Relaxed structures from a DFT study of interstitial H in amorphous In-Zn oxide (In:Zn = 2:1)

They can include metastable forms and reference structures, such as a clean host or a free molecule. Learned potentials proposed many of the starting structures, and made any amorphous part.

A periodic cell (HIn48O96Zn24, charge -1), relaxed in r2SCAN:
169
Lattice="13.0111 0 0 0 13.0111 0 0 0 13.0111" pbc="T T T"
O 4.929 6.245 0.129
In 12.082 8.157 0.156
O 8.18 6.527 0.252
In 1.848 9.644 0.269
O 7.877 2.788 0.395
Zn 1.609 6.385 0.357
O 5.596 8.973 0.412
O 4.145 3.569 0.45
In 11.904 4.066 0.597
O 10.975 1.959 0.772
In 2.078 3.056 0.83
In 2.017 12.8 0.805
O 6.497 11.504 0.903
O 12.698 6.05 0.983
Zn 5.965 3.014 1.087
O 10.602 11.215 1.098
O 2.666 7.941 1.168
O 0.04 12.579 1.3
Zn 6.552 0.294 1.372
O 9.936 4.562 1.386
In 6.459 7.167 1.394
O 3.068 11.106 1.376
Zn 4.968 10.464 1.489
O 10.676 8.166 1.636
O 0.262 9.419 1.606
In 9.155 9.628 1.732
O 2.22 5.021 1.759
O 6.356 4.861 1.859
In 9.24 2.583 1.987
In 9.566 6.493 1.991
Zn 9.697 12.581 1.974
O 2.41 1.405 2.075
O 0.205 3.247 2.118
In 4.23 5.334 2.084
O 8.286 0.672 2.408
In 12.35 1.348 2.448
O 5.847 1.629 2.675
O 8.059 7.828 2.682
In 12.235 10.888 2.746
Zn 0.499 5.19 2.758
Zn 1.498 8.275 2.803
O 4.99 7.128 2.918
O 11.16 12.699 3.309
In 3.925 1.879 3.401
O 5.036 10.462 3.429
Zn 2.946 11.178 3.365
O 10.653 2.312 3.601
O 10.227 10.178 3.631
O 8.181 3.418 3.749
Zn 6.571 4.627 3.731
In 7.148 10.592 3.66
O 4.547 3.977 3.871
O 0.978 6.761 3.881
H 9.86 11.022 3.928
O 0.924 11.649 3.929
O 10.009 6.159 4.038
O 2.584 9.341 4.005
O 3.629 12.907 4.225
In 7.324 1.47 4.323
O 12.277 4.768 4.413
In 4.621 8.586 4.382
O 12.439 9.042 4.366
O 12.921 1.394 4.614
In 10.197 4.1 4.578
In 11.889 7.006 4.633
Zn 8.225 7.446 4.689
O 2.495 2.364 4.877
O 6.758 12.296 5.005
In 10.848 0.678 5.096
O 6.857 8.877 5.064
In 1.667 0.362 5.207
In 0.629 3.349 5.207
O 7.009 5.865 5.178
In 1.053 10.107 5.378
Zn 10.795 9.663 5.542
O 8.864 1.054 5.735
In 4.695 11.935 5.747
In 1.944 6.716 5.788
O 3.986 7.21 5.842
O 6.279 2.547 5.859
In 3.903 3.747 5.922
O 9.787 8.012 5.973
O 10.052 11.443 6.097
O 1.991 4.714 6.216
O 4.614 9.953 6.269
O 2.424 11.633 6.258
O 9.485 3.77 6.499
In 7.438 4.277 6.513
O 12.762 6.832 6.589
In 8.19 12.209 6.623
Zn 5.716 6.608 6.682
O 1.686 8.616 6.673
O 12.369 10.144 6.817
Zn 6.407 9.366 6.886
O 12.522 3.374 6.977
O 11.178 0.663 7.178
O 1.325 0.956 7.26
O 5.134 4.835 7.274
O 3.929 2.324 7.443
O 5.392 12.794 7.53
Zn 12.994 8.492 7.657
In 3.491 8.741 7.673
In 9.419 2.078 7.842
In 12.581 5.194 7.809
O 7.614 6.068 7.825
In 9.387 7.125 7.778
In 11.377 11.653 7.833
In 5.857 1.844 7.886
O 7.364 10.674 7.891
O 5.466 8.1 8.081
In 12.634 1.719 8.245
In 2.1 12.211 8.208
O 8.295 0.324 8.43
O 7.496 3.163 8.421
O 10.712 5.738 8.486
O 2.671 6.838 8.564
Zn 3.908 5.315 8.743
Zn 2.721 2.137 8.829
O 2.551 10.261 9.009
O 0.134 12.061 9.027
In 6.309 12.097 9.265
O 10.898 2.293 9.366
O 9.491 8.374 9.449
Zn 8.381 9.946 9.41
O 12.97 8.635 9.543
O 10.285 11.025 9.464
In 7.123 4.967 9.556
O 0.948 2.378 9.708
O 2.824 0.35 9.802
O 0.106 5.543 9.844
O 5.86 1.119 9.97
O 3.399 3.797 10.008
Zn 5.407 7.849 10.032
O 5.315 5.906 10.077
Zn 9.281 12.561 10.104
In 1.687 7.319 10.332
Zn 11.073 9.164 10.349
In 0.532 10.518 10.355
In 10.965 5.647 10.513
O 7.747 11.437 10.611
In 1.416 4.141 10.733
O 8.741 5.717 10.706
O 6.961 8.749 10.673
Zn 3.55 10.37 10.679
O 3.647 8.434 10.937
Zn 1.092 0.818 10.963
O 5.039 11.502 10.968
O 9.086 0.999 11.323
O 6.675 3.881 11.339
In 4.29 0.5 11.352
O 12.319 0.336 11.529
In 7.216 1.827 11.485
In 10.953 1.905 11.496
In 8.643 7.74 11.527
O 10.837 7.431 11.605
In 4.526 4.752 11.703
O 2.435 5.745 11.683
O 10.664 4.034 11.812
O 12.044 10.141 11.816
O 1.965 11.098 11.801
O 0.914 8.058 12.134
In 6.782 10.354 12.161
O 2.505 1.138 12.336
O 0.553 3.367 12.427
In 8.495 4.59 12.551
Zn 4.09 7.898 12.75
Zn 11.829 11.899 12.73
O 5.715 1.156 12.785
O 8.591 9.431 12.769

A periodic cell (HIn48O96Zn24, charge -1), relaxed in HSE06:
169
Lattice="13.0111 0 0 0 13.0111 0 0 0 13.0111" pbc="T T T"
O 4.926 6.247 0.142
In 12.074 8.146 0.16
O 8.166 6.529 0.268
In 1.808 9.651 0.274
O 7.875 2.812 0.395
O 4.144 3.576 0.408
Zn 1.609 6.386 0.357
O 5.609 8.973 0.431
In 11.915 4.064 0.573
O 10.966 1.984 0.765
In 2.102 3.07 0.816
O 6.43 11.542 0.837
In 2.032 12.824 0.843
O 12.703 6.037 0.985
Zn 5.951 3.021 1.081
O 10.6 11.243 1.089
O 2.638 7.965 1.16
O 0.053 12.619 1.304
Zn 6.548 0.314 1.356
O 9.941 4.579 1.359
In 6.458 7.17 1.41
O 3.036 11.111 1.381
Zn 4.958 10.478 1.48
O 10.647 8.159 1.601
O 0.237 9.43 1.616
O 2.247 5.014 1.75
In 9.161 9.637 1.758
O 6.33 4.859 1.88
In 9.241 2.605 1.976
In 9.571 6.488 2.013
Zn 9.683 12.588 1.987
O 2.462 1.44 2.059
O 0.213 3.238 2.078
In 4.237 5.341 2.095
O 8.28 0.7 2.393
In 12.332 1.383 2.441
O 5.84 1.626 2.692
Zn 0.526 5.156 2.75
O 8.065 7.782 2.708
In 12.25 10.96 2.698
Zn 1.482 8.276 2.818
O 4.977 7.137 2.914
O 11.159 12.742 3.297
In 3.931 1.87 3.428
O 5.044 10.457 3.417
Zn 2.945 11.168 3.377
O 10.657 2.333 3.592
O 10.344 10.197 3.613
O 8.196 3.418 3.736
Zn 6.569 4.604 3.746
In 7.152 10.577 3.662
O 4.538 3.96 3.887
O 1.032 6.718 3.878
H 9.949 11.015 3.932
O 0.896 11.628 3.941
O 10.087 6.136 4.037
O 2.578 9.342 4.009
O 3.619 12.894 4.244
In 7.344 1.477 4.313
O 12.319 4.718 4.423
In 4.614 8.597 4.375
O 12.458 8.935 4.425
O 12.933 1.402 4.61
In 10.21 4.097 4.58
In 11.964 6.929 4.632
Zn 8.187 7.457 4.712
O 2.504 2.336 4.901
O 6.764 12.276 5.012
In 10.864 0.7 5.083
O 6.808 8.883 5.062
In 1.654 0.348 5.22
O 7.016 5.844 5.196
In 0.658 3.332 5.257
In 1.032 10.084 5.377
Zn 10.799 9.601 5.532
O 8.882 1.028 5.702
In 1.965 6.701 5.791
O 3.987 7.229 5.832
In 4.704 11.944 5.752
O 6.323 2.543 5.866
In 3.914 3.74 5.931
O 9.687 8.022 6.009
O 10.042 11.402 6.098
O 2.031 4.708 6.198
O 4.588 9.977 6.271
O 2.381 11.631 6.262
O 9.486 3.743 6.486
In 7.449 4.28 6.536
O 12.778 6.788 6.608
In 8.205 12.197 6.606
Zn 5.701 6.607 6.677
O 1.691 8.595 6.659
O 12.363 10.122 6.819
Zn 6.378 9.392 6.886
O 12.553 3.377 7.013
O 11.198 0.642 7.152
O 1.321 0.955 7.268
O 5.127 4.842 7.268
O 3.956 2.343 7.458
O 5.391 12.803 7.526
Zn -0.001 8.475 7.652
In 3.483 8.749 7.664
In 9.416 2.066 7.824
In 12.535 5.187 7.839
O 7.619 6.049 7.849
In 9.36 7.138 7.807
In 11.369 11.633 7.809
In 5.873 1.839 7.881
O 7.355 10.688 7.888
O 5.451 8.111 8.076
In 12.629 1.703 8.248
In 2.082 12.205 8.211
O 8.293 0.332 8.39
O 7.498 3.165 8.424
O 10.686 5.757 8.508
O 2.68 6.861 8.59
Zn 3.913 5.324 8.748
Zn 2.721 2.131 8.825
O 2.559 10.26 8.99
O 0.124 12.035 9.015
O 10.883 2.249 9.343
In 6.298 12.096 9.254
Zn 8.387 9.963 9.405
O 10.276 11.045 9.443
O 9.48 8.382 9.469
O 12.985 8.632 9.543
In 7.134 4.964 9.572
O 0.94 2.383 9.704
O 2.824 0.349 9.789
O 0.078 5.528 9.85
O 5.87 1.114 9.961
O 3.381 3.819 10.011
Zn 5.41 7.849 10.029
O 5.329 5.901 10.084
Zn 9.251 12.576 10.078
In 0.525 10.511 10.343
In 1.709 7.34 10.351
Zn 11.075 9.16 10.35
In 10.952 5.663 10.527
O 7.729 11.44 10.601
In 1.409 4.153 10.717
O 8.738 5.725 10.734
O 6.962 8.743 10.7
Zn 3.537 10.366 10.672
O 5.027 11.507 10.928
Zn 1.091 0.847 10.978
O 3.653 8.436 10.957
In 4.297 0.487 11.335
O 9.064 1.021 11.302
O 6.687 3.887 11.338
O 12.305 0.368 11.529
In 7.203 1.845 11.479
In 10.926 1.91 11.478
O 10.828 7.436 11.612
In 8.637 7.75 11.559
In 4.512 4.779 11.7
O 2.423 5.758 11.674
O 10.685 4.031 11.793
O 12.044 10.153 11.8
O 1.95 11.053 11.785
O 0.891 8.059 12.139
In 6.791 10.353 12.165
O 2.521 1.087 12.335
O 0.593 3.382 12.422
In 8.487 4.606 12.562
Zn 11.817 11.912 12.706
O 5.709 1.178 12.763
Zn 4.096 7.909 12.778
O 8.581 9.435 12.8

A periodic cell (HIn48O96Zn24, charge -1), relaxed in r2SCAN:
169
Lattice="13.0111 0 0 0 13.0111 0 0 0 13.0111" pbc="T T T"
O 4.928 6.203 0.122
In 12.141 8.082 0.187
In 1.944 9.62 0.186
Zn 1.664 6.35 0.32
O 8.196 6.497 0.259
O 7.882 2.735 0.422
O 5.613 8.945 0.359
O 4.158 3.532 0.477
In 11.916 4.048 0.635
O 11.033 1.981 0.798
In 2.083 12.804 0.794
In 2.072 3.065 0.872
O 12.755 6.035 0.932
Zn 5.991 2.987 1.118
O 2.728 7.915 1.1
O 6.743 11.33 1.123
O 10.745 11.143 1.239
O 3.154 11.106 1.337
O 0.096 12.629 1.28
Zn 6.654 0.2 1.403
O 9.939 4.515 1.435
In 6.445 7.143 1.37
Zn 5.019 10.431 1.436
O 0.363 9.415 1.526
In 9.357 9.509 1.545
O 2.222 5.05 1.804
O 10.826 8.014 1.848
O 6.388 4.86 1.863
In 9.273 2.473 1.988
In 9.486 6.426 2.027
O 2.495 1.393 2.054
In 4.249 5.307 2.093
O 0.244 3.234 2.175
O 8.343 0.593 2.492
In 12.342 1.335 2.489
Zn 9.665 12.263 2.472
O 8.029 7.912 2.601
In 12.503 11.01 2.642
O 5.904 1.597 2.653
Zn 0.46 5.292 2.739
Zn 1.623 8.318 2.707
O 4.987 7.12 2.909
O 9.02 10.562 3.313
Zn 3.09 11.239 3.345
In 3.989 1.866 3.396
O 5.07 10.382 3.373
O 11.306 12.594 3.468
O 10.654 2.246 3.638
O 8.204 3.381 3.737
Zn 6.572 4.534 3.736
O 4.569 3.949 3.845
O 0.779 6.98 3.8
In 7.07 10.527 3.803
O 1.163 11.78 3.862
O 2.625 9.371 3.976
O 9.844 6.13 4.099
O 12.377 9.499 4.217
In 7.353 1.452 4.335
O 12.223 4.85 4.301
H 9.58 9.142 4.254
O 3.764 12.933 4.266
In 11.702 7.299 4.412
In 4.618 8.543 4.4
O 12.931 1.419 4.646
In 10.205 4.085 4.568
Zn 8.103 7.333 4.621
O 2.494 2.386 4.819
In 0.593 3.413 5.05
O 9.904 8.573 4.997
O 6.79 12.243 5.019
O 6.834 8.812 5.078
In 1.725 0.434 5.227
In 10.859 0.671 5.183
O 6.925 5.811 5.182
In 1.152 10.23 5.332
Zn 11.018 10.142 5.476
In 1.828 6.796 5.672
O 8.848 1.062 5.792
O 6.285 2.565 5.841
O 3.916 7.205 5.842
In 4.72 11.964 5.844
In 3.847 3.754 5.89
O 1.972 4.795 5.947
O 10.114 11.623 6.188
O 4.65 9.95 6.27
O 2.509 11.691 6.28
O 12.567 7.015 6.424
O 9.525 3.741 6.508
In 7.49 4.256 6.516
O 1.639 8.662 6.611
Zn 5.659 6.531 6.715
In 8.17 12.246 6.688
O 12.513 10.374 6.83
O 12.598 3.524 6.906
Zn 6.427 9.316 6.939
O 11.197 0.769 7.268
O 1.247 0.907 7.267
O 5.028 4.776 7.291
O 3.865 2.232 7.366
O 5.616 12.828 7.51
Zn 12.93 8.602 7.587
In 3.462 8.703 7.634
In 12.43 5.367 7.685
In 9.247 7.201 7.729
In 5.811 1.899 7.877
In 9.427 2.087 7.917
O 7.515 5.982 7.856
O 7.39 10.653 7.915
In 11.444 11.783 7.963
O 5.433 8.053 8.067
In 12.657 1.918 8.203
In 2.044 12.188 8.224
O 7.488 3.119 8.428
O 8.39 0.286 8.524
O 10.614 5.808 8.487
O 2.624 6.823 8.515
Zn 3.858 5.311 8.76
Zn 2.765 2.106 8.868
O 2.546 10.223 8.973
O 0.176 12.069 9.201
In 6.389 12.128 9.315
O 10.934 2.445 9.398
Zn 8.432 9.945 9.417
O 9.474 8.342 9.544
O 12.928 8.614 9.486
O 10.322 11.004 9.498
In 7.09 4.904 9.591
O 0.969 2.312 9.739
O 2.89 0.303 9.761
O 0.088 5.522 9.762
O 5.851 1.127 9.985
O 3.378 3.758 9.995
Zn 5.409 7.814 10.012
O 5.279 5.87 10.092
Zn 9.348 12.532 10.19
In 1.64 7.271 10.276
Zn 11.07 9.099 10.402
In 0.54 10.42 10.399
In 10.956 5.598 10.493
Zn 3.593 10.358 10.604
In 1.374 4.113 10.708
O 8.723 5.632 10.727
O 6.937 8.713 10.698
O 7.795 11.417 10.668
Zn 1.059 0.693 10.915
O 3.638 8.421 10.888
O 5.087 11.463 10.989
O 9.116 1.015 11.339
In 4.295 0.454 11.358
O 6.642 3.829 11.382
In 7.22 1.781 11.516
In 10.984 1.924 11.507
In 8.63 7.661 11.481
O 12.272 0.304 11.561
O 2.432 5.71 11.643
In 4.511 4.693 11.705
O 10.854 7.355 11.672
O 2.01 11.096 11.761
O 10.672 4.033 11.859
O 12.032 10.092 11.855
O 0.938 8.067 12.07
In 6.834 10.316 12.183
O 2.493 1.101 12.281
O 0.57 3.384 12.455
In 8.518 4.538 12.581
Zn 4.135 7.846 12.651
O 8.697 9.396 12.667
Zn 11.789 11.872 12.749
O 5.768 0.982 12.811

A periodic cell (HIn48O96Zn24, charge -1), relaxed in HSE06:
169
Lattice="13.0111 0 0 0 13.0111 0 0 0 13.0111" pbc="T T T"
O 4.918 6.204 0.141
In 12.143 8.041 0.202
In 1.901 9.621 0.185
Zn 1.667 6.345 0.343
O 8.184 6.501 0.267
O 7.884 2.758 0.415
O 5.632 8.938 0.39
O 4.137 3.555 0.462
In 11.925 4.034 0.608
O 11.021 1.983 0.786
In 2.078 3.093 0.891
In 2.095 12.828 0.865
O 12.751 6.011 0.954
O 6.677 11.395 0.979
Zn 5.971 2.985 1.105
O 2.701 7.941 1.106
O 10.748 11.143 1.243
O 3.131 11.107 1.337
O 0.107 12.646 1.305
Zn 6.659 0.233 1.375
O 9.946 4.53 1.402
In 6.441 7.138 1.385
Zn 5.031 10.456 1.423
O 0.338 9.423 1.529
In 9.349 9.514 1.507
O 2.23 5.054 1.84
O 10.794 8.025 1.795
O 6.364 4.847 1.877
In 9.277 2.491 1.97
In 9.495 6.427 2.024
O 2.534 1.435 2.062
O 0.233 3.217 2.13
In 4.254 5.299 2.105
O 8.344 0.618 2.47
In 12.329 1.349 2.485
Zn 9.653 12.268 2.46
O 8.036 7.867 2.614
In 12.497 11.02 2.649
O 5.904 1.597 2.674
Zn 1.593 8.327 2.719
Zn 0.446 5.258 2.763
O 4.979 7.107 2.915
O 8.943 10.573 3.234
In 4.002 1.855 3.432
O 5.095 10.359 3.357
Zn 3.095 11.218 3.351
O 11.299 12.602 3.455
O 10.658 2.246 3.619
O 8.234 3.393 3.717
Zn 6.58 4.531 3.748
O 0.755 6.975 3.817
O 4.571 3.928 3.866
In 7.06 10.495 3.893
O 1.156 11.77 3.873
O 2.62 9.368 3.981
O 9.942 6.111 4.072
H 9.623 9.139 4.12
O 12.383 9.5 4.22
In 7.383 1.481 4.319
O 12.272 4.767 4.339
O 3.766 12.912 4.275
In 4.605 8.537 4.389
In 11.72 7.298 4.454
O 12.939 1.417 4.642
In 10.234 4.073 4.559
Zn 8.134 7.341 4.648
O 2.511 2.354 4.859
O 9.898 8.586 4.882
In 0.622 3.38 5.132
O 6.812 8.786 5.101
O 6.785 12.22 5.059
In 1.718 0.416 5.232
In 10.872 0.673 5.162
O 6.968 5.797 5.193
In 1.145 10.224 5.336
Zn 11 10.098 5.496
O 8.869 1.037 5.741
In 1.83 6.783 5.671
O 3.906 7.217 5.833
O 6.346 2.563 5.858
In 3.861 3.756 5.902
O 2.007 4.794 5.924
In 4.708 11.961 5.86
O 10.126 11.619 6.168
O 4.641 9.954 6.253
O 2.486 11.69 6.285
O 12.585 6.981 6.444
O 9.54 3.712 6.488
In 7.517 4.269 6.545
O 1.637 8.648 6.592
Zn 5.672 6.539 6.713
In 8.202 12.247 6.67
O 12.495 10.342 6.827
O 12.661 3.529 6.986
Zn 6.412 9.326 6.958
O 11.214 0.769 7.235
O 1.256 0.908 7.268
O 5.016 4.805 7.278
O 3.907 2.277 7.4
O 5.527 12.826 7.542
Zn 12.95 8.588 7.599
In 3.453 8.707 7.614
In 12.39 5.363 7.722
In 9.251 7.232 7.715
In 5.844 1.883 7.874
In 9.437 2.087 7.899
O 7.524 5.967 7.883
O 7.397 10.678 7.891
In 11.457 11.787 7.927
O 5.409 8.062 8.066
In 12.666 1.886 8.225
In 2.064 12.204 8.233
O 7.497 3.123 8.436
O 8.357 0.324 8.467
O 10.588 5.803 8.519
O 2.624 6.849 8.544
Zn 3.859 5.322 8.76
Zn 2.785 2.122 8.888
O 2.576 10.235 8.934
O 0.178 12.059 9.157
In 6.36 12.111 9.296
O 10.925 2.369 9.389
Zn 8.52 9.999 9.362
O 12.957 8.621 9.501
O 10.314 11.077 9.452
In 7.094 4.91 9.604
O 9.471 8.36 9.59
O 0.969 2.322 9.748
O 2.891 0.319 9.768
O 0.07 5.523 9.776
O 5.863 1.111 9.983
O 3.356 3.785 10.007
Zn 5.38 7.804 10.012
O 5.278 5.858 10.099
Zn 9.295 12.573 10.145
In 1.664 7.288 10.308
Zn 11.099 9.023 10.435
In 0.509 10.448 10.382
In 10.939 5.599 10.509
Zn 3.569 10.348 10.597
O 7.776 11.403 10.619
In 1.365 4.132 10.702
O 6.896 8.675 10.737
O 8.717 5.631 10.756
O 3.622 8.418 10.923
Zn 1.071 0.741 10.963
O 5.069 11.464 10.958
O 9.082 1.036 11.323
In 4.306 0.44 11.353
O 6.638 3.842 11.379
In 7.2 1.811 11.504
In 10.955 1.905 11.502
In 8.603 7.665 11.481
O 12.273 0.317 11.57
In 4.494 4.72 11.71
O 2.42 5.718 11.653
O 10.854 7.331 11.694
O 1.989 11.04 11.733
O 10.692 4.012 11.838
O 12.029 10.1 11.832
O 0.914 8.043 12.094
In 6.823 10.304 12.146
O 2.518 1.035 12.306
O 0.61 3.394 12.455
In 8.511 4.554 12.592
O 8.685 9.403 12.649
Zn 4.141 7.866 12.695
Zn 11.794 11.867 12.75
O 5.747 1.052 12.799
